Relaxed surfaces of CoIr5 (Cmmm)

Miller indices refer to the conventional cell with roughly a = 3.8 Å, b = 11.5 Å, c = 3.8 Å. A slab's termination, or an adsorbate's site, needn't be the most stable one. Unless it was free, the lattice is the bulk crystal's, which may come from another functional.

A (131) slab (10 Co and 50 Ir atoms), relaxed in r2SCAN:
60
Lattice="7.1128 0 0 -2.0124 10.5731 0 0 0 23.1423" pbc="T T F"
Ir 1.564 0.3 7.245
Ir 6.082 1.188 7.239
Ir 3.534 2.046 7.235
Ir 5.616 3.83 7.203
Ir 3.049 4.727 7.237
Ir 0.558 5.587 7.245
Ir 5.076 6.474 7.239
Ir 2.527 7.332 7.235
Ir 4.61 9.117 7.203
Ir 2.042 10.014 7.237
Co 1.045 2.965 7.269
Co 0.039 8.252 7.269
Co 3.051 0.611 9.38
Ir 0.542 1.494 9.36
Ir 5.093 2.372 9.364
Ir 2.545 3.244 9.384
Ir 0.013 4.127 9.375
Ir 4.561 5.005 9.381
Co 2.045 5.898 9.38
Ir -0.464 6.781 9.36
Ir 4.087 7.658 9.364
Ir 1.539 8.531 9.384
Ir -0.993 9.414 9.375
Ir 3.554 10.292 9.381
Ir 0.002 0.024 11.577
Ir 4.575 0.902 11.571
Ir 2.034 1.78 11.565
Ir 6.589 2.668 11.574
Co 4.072 3.545 11.571
Ir 1.554 4.423 11.568
Ir -1.004 5.311 11.577
Ir 3.568 6.189 11.571
Ir 1.028 7.066 11.565
Ir 5.583 7.954 11.574
Co 3.065 8.832 11.571
Ir 0.548 9.71 11.568
Ir 1.494 0.31 13.783
Co 6.098 1.193 13.762
Ir 3.583 2.086 13.761
Ir 1.017 2.964 13.767
Ir 5.598 3.847 13.758
Ir 3.05 4.719 13.778
Ir 0.488 5.597 13.783
Co 5.092 6.479 13.762
Ir 2.576 7.372 13.761
Ir 0.011 8.25 13.767
Ir 4.592 9.133 13.758
Ir 2.044 10.006 13.778
Ir 3.067 0.616 15.903
Ir 0.473 1.504 15.897
Ir 5.095 2.364 15.906
Ir 2.527 3.261 15.939
Co -0.015 4.126 15.873
Ir 4.61 5.045 15.907
Ir 2.061 5.903 15.903
Ir -0.534 6.791 15.897
Ir 4.088 7.65 15.906
Ir 1.52 8.547 15.939
Co -1.021 9.412 15.873
Ir 3.603 10.332 15.907

A (111) slab (8 Co and 40 Ir atoms), relaxed in r2SCAN:
48
Lattice="7.1128 0 0 1.0132 8.8677 0 0 0 23.937" pbc="T T F"
Ir 5.689 0.665 7.277
Ir 4.118 2.895 7.323
Ir 2.64 5.099 7.277
Ir 1.068 7.329 7.323
Co 0.987 0.734 8.14
Ir 6.613 2.935 8.144
Co 5.05 5.168 8.14
Ir 3.563 7.369 8.144
Ir 3.503 0.816 8.798
Ir 2 3.055 8.837
Ir 7.566 5.25 8.798
Ir 6.063 7.488 8.837
Ir 6.085 0.967 9.83
Ir 4.592 3.203 9.829
Ir 3.035 5.401 9.83
Ir 1.542 7.636 9.829
Ir 1.529 1.091 10.668
Co 7.126 3.32 10.694
Ir 5.592 5.525 10.668
Co 4.076 7.754 10.694
Ir 4.042 1.197 11.533
Ir 2.503 3.404 11.528
Ir 0.992 5.63 11.533
Ir 6.566 7.838 11.528
Ir 6.607 1.323 12.409
Ir 5.068 3.53 12.404
Ir 3.557 5.757 12.409
Ir 2.018 7.964 12.404
Co 1.983 1.406 13.242
Co 6.046 5.84 13.242
Ir 0.468 3.635 13.269
Ir 4.531 8.069 13.269
Ir 4.518 1.524 14.108
Ir 3.024 3.759 14.107
Ir 1.468 5.958 14.108
Ir 7.087 8.193 14.107
Ir 7.11 1.672 15.1
Ir 5.606 3.911 15.139
Ir 4.06 6.106 15.1
Ir 2.557 8.345 15.139
Ir 2.496 1.791 15.793
Co 1.009 3.993 15.797
Ir 6.559 6.225 15.793
Co 5.072 8.426 15.797
Ir 4.992 1.832 16.614
Ir 1.942 6.266 16.614
Ir 3.42 4.062 16.66
Ir 7.483 8.496 16.66

A (151) slab (12 Co and 60 Ir atoms), relaxed in r2SCAN:
72
Lattice="8.9254 0 0 1.6534 10.6352 0 0 0 24.2012" pbc="T T F"
Ir 8.472 0.099 7.322
Ir 8.862 2.726 7.301
Ir 9.298 5.417 7.322
Ir 9.689 8.044 7.301
Co 6.555 1.759 7.85
Ir 6.961 4.39 7.837
Co 7.382 7.076 7.85
Ir 7.788 9.707 7.837
Ir 4.062 0.758 8.401
Ir 4.5 3.411 8.382
Ir 4.889 6.076 8.401
Ir 5.327 8.729 8.382
Ir 2.038 2.419 8.833
Ir 2.479 5.09 8.819
Ir 2.864 7.736 8.833
Ir 3.306 10.407 8.819
Ir 8.558 1.443 9.524
Co 8.974 4.092 9.504
Ir 9.385 6.76 9.524
Co 9.801 9.41 9.504
Ir 6.105 0.457 10.069
Ir 6.503 3.11 10.103
Ir 6.932 5.774 10.069
Ir 7.33 8.428 10.103
Ir 4.056 2.126 10.672
Ir 4.456 4.784 10.692
Ir 4.883 7.443 10.672
Ir 5.283 10.102 10.692
Co 1.643 1.141 11.219
Ir 2.041 3.793 11.196
Co 2.47 6.459 11.219
Ir 2.868 9.111 11.196
Ir 8.11 0.142 11.792
Ir 8.549 2.797 11.795
Ir 8.937 5.46 11.792
Ir 9.375 8.115 11.795
Ir 6.09 1.823 12.406
Ir 6.529 4.478 12.41
Ir 6.917 7.141 12.406
Ir 7.356 9.796 12.41
Ir 3.672 0.827 13.005
Co 4.07 3.479 12.982
Ir 4.499 6.145 13.005
Co 4.897 8.797 12.982
Ir 1.657 2.495 13.529
Ir 2.084 5.154 13.509
Ir 2.484 7.812 13.529
Ir 2.911 10.471 13.509
Ir 8.136 1.51 14.098
Ir 8.534 4.164 14.132
Ir 8.963 6.828 14.098
Ir 9.36 9.481 14.132
Co 5.665 0.528 14.698
Ir 6.081 3.178 14.677
Co 6.491 5.846 14.698
Ir 6.907 8.495 14.677
Ir 3.676 2.202 15.368
Ir 4.061 4.848 15.382
Ir 4.503 7.519 15.368
Ir 4.888 10.166 15.382
Ir 1.214 1.209 15.82
Ir 1.652 3.862 15.8
Ir 2.04 6.527 15.82
Ir 2.478 9.18 15.8
Ir 7.678 0.231 16.364
Co 8.084 2.862 16.351
Ir 8.505 5.548 16.364
Co 8.91 8.179 16.351
Ir 5.777 1.894 16.901
Ir 6.167 4.521 16.879
Ir 6.604 7.212 16.901
Ir 6.994 9.839 16.879

A (241) slab (8 Co and 40 Ir atoms, net moment 0.7 μB), relaxed in r2SCAN with the first 18 atoms held:
48
Lattice="7.1128 0 0 -3.0342 7.939 0 0 0 25.7933" pbc="T T F"
Ir 0.519 4.762 10.817
Ir -2.031 5.604 11.067
Ir 2.529 6.445 11.32
Co 0.016 7.302 11.548
Ir 0.536 0.219 11.775
Ir 5.096 1.06 12.029
Ir 2.547 1.903 12.279
Ir -0.003 2.745 12.53
Ir 4.557 3.586 12.783
Co 2.044 4.443 13.01
Ir -0.47 5.299 13.238
Ir 4.09 6.14 13.491
Ir 1.54 6.983 13.742
Ir -1.009 7.826 13.992
Ir 6.585 0.728 14.245
Co 4.072 1.584 14.473
Ir 1.558 2.44 14.701
Ir -0.995 3.282 14.954
Co 0.028 0.122 7.373
Ir 4.597 0.953 7.517
Ir 2.044 1.75 7.775
Ir -0.463 2.536 7.981
Ir 4.058 3.408 8.215
Ir 1.505 4.208 8.44
Co -0.962 5.086 8.712
Ir 3.627 5.914 8.814
Ir 1.047 6.756 9.077
Ir -1.473 7.59 9.321
Ir 6.079 0.494 9.624
Ir 3.529 1.352 9.862
Co 1.017 2.24 10.128
Ir 5.623 3.099 10.342
Ir 3.056 3.935 10.596
Ir 3.576 4.117 15.183
Ir 1.039 4.951 15.411
Ir -1.538 5.796 15.682
Co 3.084 6.662 15.887
Ir 0.557 7.538 16.15
Ir 1.006 0.464 16.458
Ir 5.567 1.287 16.66
Ir 3.027 2.123 16.961
Ir 0.465 2.989 17.136
Co 5.057 3.804 17.301
Ir 2.596 4.656 17.563
Ir 0.043 5.47 17.797
Ir 4.554 6.361 18.019
Ir 2.049 7.096 18.218
Ir -0.468 7.913 18.486

A (241) slab (8 Co and 40 Ir atoms), relaxed in r2SCAN with the first 18 atoms held:
48
Lattice="7.1128 0 0 -3.0342 7.939 0 0 0 25.7677" pbc="T T F"
Ir 1.033 0.423 10.793
Ir 5.596 1.265 11.044
Ir 3.047 2.108 11.295
Ir 0.494 2.949 11.548
Co 5.093 3.805 11.775
Ir 2.58 4.662 12.003
Ir 0.027 5.503 12.256
Ir 4.59 6.346 12.507
Ir 2.041 7.188 12.757
Ir 2.522 0.09 13.01
Co 0.009 0.947 13.238
Ir 4.608 1.803 13.466
Ir 2.055 2.644 13.719
Ir -0.495 3.487 13.969
Ir 4.069 4.329 14.22
Ir 1.516 5.17 14.473
Co -0.998 6.027 14.701
Ir 3.602 6.883 14.928
Ir 4.56 3.702 7.293
Co 2.115 4.552 7.572
Ir -0.494 5.315 7.711
Ir 4.062 6.17 7.964
Ir 1.573 6.971 8.191
Ir -0.995 7.82 8.424
Ir 6.598 0.692 8.656
Co 4.1 1.599 8.847
Ir 1.569 2.398 9.04
Ir -0.967 3.243 9.28
Ir 3.572 4.095 9.615
Ir 1.01 4.938 9.845
Ir -1.532 5.801 10.101
Co 3.053 6.689 10.347
Ir 0.556 7.535 10.55
Ir 1.044 7.711 15.178
Ir 1.54 0.626 15.4
Ir 6.109 1.464 15.648
Ir 3.557 2.322 15.895
Co 1.027 3.186 16.119
Ir -1.518 4.059 16.474
Ir 3.063 4.895 16.676
Ir 0.482 5.712 16.894
Ir -2.034 6.576 17.084
Ir 2.532 7.422 17.357
Co 3.044 0.28 17.512
Ir 0.559 1.162 17.785
Ir 5.056 1.998 18.014
Ir 2.543 2.745 18.204
Ir 0.072 3.587 18.429

A (010) slab (4 Co and 20 Ir atoms), relaxed in r2SCAN:
24
Lattice="3.8126 0 0 0 7.596 0 0 0 23.8529" pbc="T T F"
Ir 0 0 7.261
Ir 1.906 1.899 7.263
Ir 0 3.798 7.261
Ir 1.906 5.697 7.263
Co 1.906 0 8.999
Co 1.906 3.798 8.999
Ir 0 1.899 9.069
Ir 0 5.697 9.069
Ir 1.906 1.899 10.939
Ir 1.906 5.697 10.939
Ir 0 0 10.994
Ir 0 3.798 10.994
Ir 1.906 0 12.859
Ir 0 1.899 12.914
Ir 1.906 3.798 12.859
Ir 0 5.697 12.914
Ir 1.906 1.899 14.784
Ir 1.906 5.697 14.784
Co 0 0 14.854
Co 0 3.798 14.854
Ir 1.906 0 16.592
Ir 0 1.899 16.59
Ir 1.906 3.798 16.592
Ir 0 5.697 16.59

A (110) slab (6 Co and 30 Ir atoms), relaxed in r2SCAN:
36
Lattice="7.1128 0 0 -3.0568 6.4224 0 0 0 25.1679" pbc="T T F"
Co 7.073 0.025 7.419
Ir 2.511 0.615 7.874
Ir 4.58 3.891 7.874
Ir 5.069 1.29 8.424
Ir 0.007 4.488 8.503
Ir 0.51 1.949 8.943
Ir 2.515 5.124 8.943
Ir 3.039 2.573 9.526
Ir -2.011 5.762 9.608
Ir -1.492 3.172 10.182
Ir 0.551 6.407 10.182
Co 6.11 0.633 10.79
Co 1.024 3.845 10.827
Ir 1.505 1.303 11.372
Ir 3.526 4.504 11.372
Ir 4.043 1.938 11.965
Ir -1.027 5.14 11.993
Ir -0.519 2.574 12.584
Ir 1.509 5.785 12.584
Ir 7.102 0.007 13.175
Ir 2.032 3.209 13.203
Ir 2.549 0.643 13.796
Ir 4.571 3.844 13.796
Co 5.052 1.302 14.341
Co -0.035 4.514 14.378
Ir 0.454 1.975 14.986
Ir 2.468 5.163 14.986
Ir 3.036 2.574 15.642
Ir -2.083 5.807 15.56
Ir 3.56 0.023 16.225
Ir 5.565 3.198 16.225
Ir 6.069 0.659 16.665
Ir 1.006 3.857 16.744
Ir 1.496 1.256 17.294
Ir 3.564 4.532 17.294
Co -0.998 5.122 17.749

A (021) slab (8 Co and 40 Ir atoms, net moment 2.2 μB), relaxed in r2SCAN:
48
Lattice="7.1128 0 0 -2.0436 7.3462 0 0 0 26.9651" pbc="T T F"
Co 5.032 7.332 7.404
Ir 2.556 6.644 7.839
Ir 3.561 2.974 7.877
Ir 1.03 2.227 8.308
Ir -0.027 5.965 8.31
Ir 5.573 1.552 8.729
Ir 4.535 5.216 8.731
Ir 3.047 0.842 9.174
Ir 1.986 4.517 9.197
Ir -0.533 3.81 9.72
Ir 0.522 0.144 9.835
Co 4.112 3.124 10.376
Co 3.074 6.791 10.36
Ir 1.569 2.429 10.888
Ir 0.553 6.077 10.888
Ir 6.116 1.706 11.385
Ir 5.095 5.371 11.386
Ir 3.572 0.995 11.88
Ir 2.551 4.667 11.903
Ir 1.025 0.287 12.444
Ir 0.002 3.956 12.427
Ir 4.549 3.241 12.969
Ir 3.524 6.92 12.963
Co 2.039 2.543 13.481
Co 1.009 6.219 13.484
Ir -0.476 1.843 14.002
Ir -1.5 5.522 13.996
Ir 4.067 1.129 14.521
Ir 3.046 4.807 14.538
Ir 1.52 0.422 15.086
Ir 0.497 4.096 15.062
Ir 5.066 3.392 15.579
Ir 4.045 7.056 15.58
Ir 2.495 2.686 16.077
Ir 1.479 6.333 16.077
Co -0.025 1.972 16.605
Co -1.064 5.638 16.589
Ir 4.57 1.273 17.13
Ir 3.581 4.952 17.245
Ir 2.045 0.575 17.791
Ir 1.062 4.245 17.769
Ir 5.626 3.547 18.234
Ir 4.588 7.21 18.237
Ir 3.075 2.798 18.655
Ir 2.018 6.536 18.657
Ir 0.493 2.118 19.126
Ir -0.513 5.789 19.089
Co 5.129 1.431 19.561

A (281) slab (10 Co and 50 Ir atoms, net moment 1.3 μB), relaxed in r2SCAN with the first 22 atoms held:
60
Lattice="8.4991 0 0 0.829 8.8868 0 0 0 25.0484" pbc="T T F"
Ir 8.473 1.643 10.609
Ir 5.066 4.831 10.781
Ir 1.658 8.02 10.953
Ir 5.921 2.325 11.121
Co 2.513 5.485 11.327
Ir 7.605 8.644 11.534
Ir 3.368 2.949 11.702
Ir 8.46 6.138 11.874
Ir 4.223 0.44 12.046
Ir 0.816 3.631 12.214
Co 5.908 6.791 12.421
Ir 1.671 1.064 12.627
Ir 6.763 4.256 12.796
Ir 3.355 7.444 12.968
Ir 7.618 1.746 13.14
Ir 4.21 4.938 13.308
Co 0.803 8.098 13.514
Ir 5.066 2.371 13.721
Ir 1.658 5.562 13.889
Ir 6.75 8.751 14.061
Ir 2.513 3.053 14.233
Ir 7.605 6.244 14.401
Ir 2.47 3.363 7.319
Ir 7.569 6.552 7.482
Ir 3.313 0.969 7.631
Ir 8.503 4.076 7.778
Ir 5.094 7.297 7.904
Co 0.816 1.592 8.163
Ir 5.973 4.709 8.295
Ir 2.565 7.918 8.456
Ir 6.829 2.264 8.65
Ir 3.394 5.397 8.713
Ir 8.49 8.593 8.898
Co 4.259 2.9 9.159
Ir 0.888 6.057 9.258
Ir 5.121 0.376 9.449
Ir 1.688 3.56 9.731
Ir 6.761 6.735 9.883
Ir 2.531 1.025 10.054
Co 7.606 4.187 10.261
Ir 4.201 7.33 10.446
Co 3.38 0.501 14.577
Ir 8.462 3.669 14.791
Ir 5.042 6.866 14.96
Ir 0.81 1.141 15.115
Ir 5.892 4.31 15.322
Ir 2.431 7.526 15.59
Co 6.733 1.784 15.688
Ir 3.296 4.983 15.969
Ir 8.422 8.194 16.13
Ir 4.175 2.436 16.245
Ir 0.741 5.669 16.385
Ir 5.826 8.864 16.555
Co 1.667 3.093 16.695
Ir 6.734 6.292 16.951
Ir 2.484 0.631 17.067
Ir 7.613 3.714 17.239
Ir 4.241 7.002 17.389
Ir 8.504 1.341 17.521
Co 5.101 4.488 17.688

A (281) slab (10 Co and 50 Ir atoms, net moment 1.3 μB), relaxed in r2SCAN with the first 24 atoms held:
60
Lattice="8.4991 0 0 0.829 8.8868 0 0 0 25.4231" pbc="T T F"
Ir 1.671 5.986 10.609
Co 5.934 0.259 10.815
Ir 2.526 3.418 11.022
Ir 7.618 6.61 11.19
Ir 3.381 0.912 11.362
Ir 8.473 4.1 11.534
Ir 5.066 7.292 11.702
Co 0.829 1.565 11.909
Ir 5.921 4.725 12.115
Ir 2.513 7.917 12.283
Ir 6.776 2.218 12.455
Ir 3.368 5.407 12.627
Ir 8.46 8.599 12.796
Co 4.223 2.872 13.002
Ir 0.816 6.031 13.209
Ir 5.079 0.336 13.377
Ir 1.671 3.525 13.549
Ir 6.763 6.713 13.721
Ir 2.526 1.018 13.889
Co 7.618 4.178 14.096
Ir 4.21 7.338 14.302
Ir 8.473 1.643 14.47
Ir 5.066 4.831 14.642
Ir 1.658 8.02 14.814
Ir 4.146 7.754 7.353
Co 5.004 5.275 7.715
Ir 1.649 8.323 7.872
Ir 5.88 2.657 8.031
Ir 2.563 5.913 8.16
Ir 6.842 0.162 8.331
Ir 3.408 3.373 8.48
Ir 4.248 0.807 8.727
Co 8.481 6.568 8.722
Ir 0.886 4.002 9.04
Ir 5.969 7.203 9.15
Ir 1.678 1.501 9.339
Ir 6.823 4.669 9.447
Ir 7.676 2.134 9.803
Co 3.374 7.881 9.76
Ir 4.253 5.319 10.113
Ir 0.825 8.521 10.296
Ir 5.083 2.785 10.479
Ir 5.92 2.337 14.974
Co 2.53 5.45 15.17
Ir 7.591 8.644 15.358
Ir 3.348 2.913 15.639
Ir 8.446 6.102 15.685
Ir 4.17 0.42 15.992
Ir 0.803 3.612 16.124
Co 5.862 6.757 16.253
Ir 1.613 1.08 16.448
Ir 6.751 4.28 16.76
Ir 3.311 7.396 16.767
Ir 7.619 1.756 16.956
Ir 4.139 4.912 17.102
Co 0.813 8.049 17.267
Ir 5.128 2.372 17.467
Ir 1.639 5.647 17.603
Ir 6.842 8.698 17.787
Ir 7.659 6.295 18.101

A (023) slab (10 Co and 50 Ir atoms, net moment 1.6 μB), relaxed in r2SCAN with the first 22 atoms held:
60
Lattice="3.8126 0 0 1.9063 17.5278 0 0 0 26.4663" pbc="T T F"
Ir 1.906 0.223 11.07
Ir 1.906 9.902 11.273
Ir 3.813 2.053 11.476
Ir 3.813 11.727 11.678
Co 1.906 3.922 11.891
Ir 1.906 13.645 12.104
Ir 3.813 5.791 12.306
Ir 3.813 15.47 12.509
Ir 1.906 7.622 12.712
Ir 1.906 17.296 12.914
Co 3.813 9.491 13.127
Ir 1.906 1.686 13.34
Ir 1.906 11.36 13.542
Ir 3.813 3.511 13.745
Ir 3.813 13.19 13.948
Ir 1.906 5.336 14.15
Co 1.906 15.059 14.363
Ir 3.813 7.254 14.575
Ir 3.813 16.928 14.778
Ir 1.906 9.079 14.981
Ir 3.813 1.23 15.184
Ir 3.813 10.904 15.386
Ir 3.813 8.98 7.304
Ir 1.906 1.074 7.51
Ir 1.906 10.686 7.712
Ir 3.813 2.857 7.863
Ir 3.813 12.512 8.04
Co 1.906 4.725 8.281
Ir 1.906 14.481 8.474
Ir 3.813 6.623 8.621
Ir 3.813 16.282 8.831
Ir 1.906 8.427 8.968
Ir 3.813 0.561 9.164
Co 3.813 10.335 9.464
Ir 1.906 2.536 9.638
Ir 1.906 12.208 9.831
Ir 3.813 4.366 10.027
Ir 3.813 14.025 10.209
Ir 1.906 6.177 10.412
Co 1.906 15.906 10.649
Ir 3.813 8.08 10.856
Co 1.906 3.096 15.591
Ir 1.906 12.801 15.839
Ir 3.813 4.95 16.061
Ir 3.813 14.62 16.253
Ir 1.906 6.782 16.416
Ir 1.906 16.445 16.627
Co 3.813 8.649 16.787
Ir 1.906 0.839 17.039
Ir 1.906 10.552 17.282
Ir 3.813 2.718 17.508
Ir 3.813 12.357 17.629
Ir 1.906 4.517 17.827
Co 1.906 14.249 17.974
Ir 3.813 6.48 18.219
Ir 3.813 16.135 18.416
Ir 1.906 8.296 18.541
Ir 3.813 0.432 18.794
Ir 3.813 10.002 18.947
Co 1.906 2.239 19.112

A (021) slab (4 Co and 20 Ir atoms, net moment 1.3 μB), relaxed in r2SCAN with the first 10 atoms held:
24
Lattice="3.8126 0 0 1.9063 6.8526 0 0 0 26.4207" pbc="T T F"
Ir 1.906 2.139 10.866
Ir 3.813 6.341 11.382
Ir 3.813 3.695 11.902
Ir 3.813 1.049 12.421
Ir 1.906 5.251 12.938
Co 1.906 2.643 13.483
Ir 1.906 0.034 14.027
Ir 3.813 4.236 14.544
Ir 3.813 1.59 15.063
Ir 1.906 5.797 15.583
Co 1.906 6.817 7.36
Ir 1.906 4.218 7.831
Ir 1.906 1.563 8.267
Ir 3.813 5.764 8.685
Ir 3.813 3.147 9.199
Ir 3.813 0.526 9.793
Co 1.906 4.761 10.364
Ir 1.906 3.129 16.077
Co 1.906 0.495 16.599
Ir 3.813 4.791 17.232
Ir 3.813 2.16 17.78
Ir 1.906 6.38 18.183
Ir 1.906 3.692 18.63
Ir 1.906 1.048 19.091

A (110) slab (6 Co and 30 Ir atoms), relaxed in r2SCAN with the first 16 atoms held:
36
Lattice="7.1128 0 0 -3.0568 6.4224 0 0 0 24.5752" pbc="T T F"
Ir -1.507 3.198 10.183
Ir 0.521 6.409 10.183
Co 6.091 0.645 10.776
Co 1.006 3.857 10.776
Ir 1.491 1.304 11.369
Ir 3.519 4.515 11.369
Ir 4.045 1.938 11.977
Ir -1.04 5.149 11.977
Ir -0.519 2.574 12.584
Ir 1.509 5.785 12.584
Ir 2.031 3.21 13.191
Ir -3.054 6.421 13.191
Ir 2.556 0.632 13.799
Ir 4.584 3.843 13.799
Co 5.069 1.291 14.392
Co -0.016 4.502 14.392
Co 7.076 0.023 7.372
Co 1.991 3.234 7.372
Ir 2.494 0.671 7.849
Ir 4.522 3.882 7.849
Ir 5.06 1.297 8.437
Ir -0.025 4.508 8.437
Ir 0.477 1.945 8.921
Ir 2.505 5.156 8.921
Ir 3.05 2.566 9.586
Ir -2.034 5.777 9.586
Ir 0.465 1.952 14.969
Ir 2.493 5.164 14.969
Ir 3.041 2.572 15.632
Ir -2.044 5.783 15.632
Ir -1.522 3.207 16.189
Ir 0.506 6.418 16.189
Ir 6.086 0.648 16.676
Ir 1.002 3.859 16.676
Ir 1.504 1.296 17.265
Ir 3.532 4.507 17.265

A (130) slab (8 Co and 40 Ir atoms), relaxed in r2SCAN with the first 24 atoms held:
48
Lattice="7.596 0 0 -3.798 8.077 0 0 0 23.775" pbc="T T F"
Ir 1.899 1.379 9.852
Ir 5.697 1.379 9.852
Ir -1.899 4.049 9.875
Ir 1.899 4.049 9.875
Ir -1.899 6.719 9.897
Ir 1.899 6.719 9.897
Ir 0 0.024 11.211
Ir 3.798 0.024 11.211
Ir 0 2.697 11.23
Ir 3.798 2.697 11.23
Co 0 5.399 11.221
Co 3.798 5.399 11.221
Ir -1.899 4.079 12.545
Ir 1.899 4.079 12.545
Ir 1.899 1.342 12.589
Ir 5.697 1.342 12.589
Ir -1.899 6.749 12.567
Ir 1.899 6.749 12.567
Co 0 0.021 13.913
Co 3.798 0.021 13.913
Ir 0 2.723 13.904
Ir 3.798 2.723 13.904
Ir 0 5.397 13.923
Ir 3.798 5.397 13.923
Ir 1.899 1.425 7.294
Ir 5.697 1.425 7.294
Ir 1.899 3.981 7.316
Ir 5.697 3.981 7.316
Ir -1.899 6.752 7.26
Ir 1.899 6.752 7.26
Ir 0 0.01 8.449
Ir 3.798 0.01 8.449
Ir 0 5.395 8.419
Ir 3.798 5.395 8.419
Co 0 2.715 8.575
Co 3.798 2.715 8.575
Ir 1.899 1.368 15.31
Ir 5.697 1.368 15.31
Ir 1.899 4.02 15.366
Ir 5.697 4.02 15.366
Ir -1.899 6.765 15.376
Ir 1.899 6.765 15.376
Co 0 2.666 16.436
Co 3.798 2.666 16.436
Ir 0 0.012 16.474
Ir 3.798 0.012 16.474
Ir 0 5.417 16.505
Ir 3.798 5.417 16.505
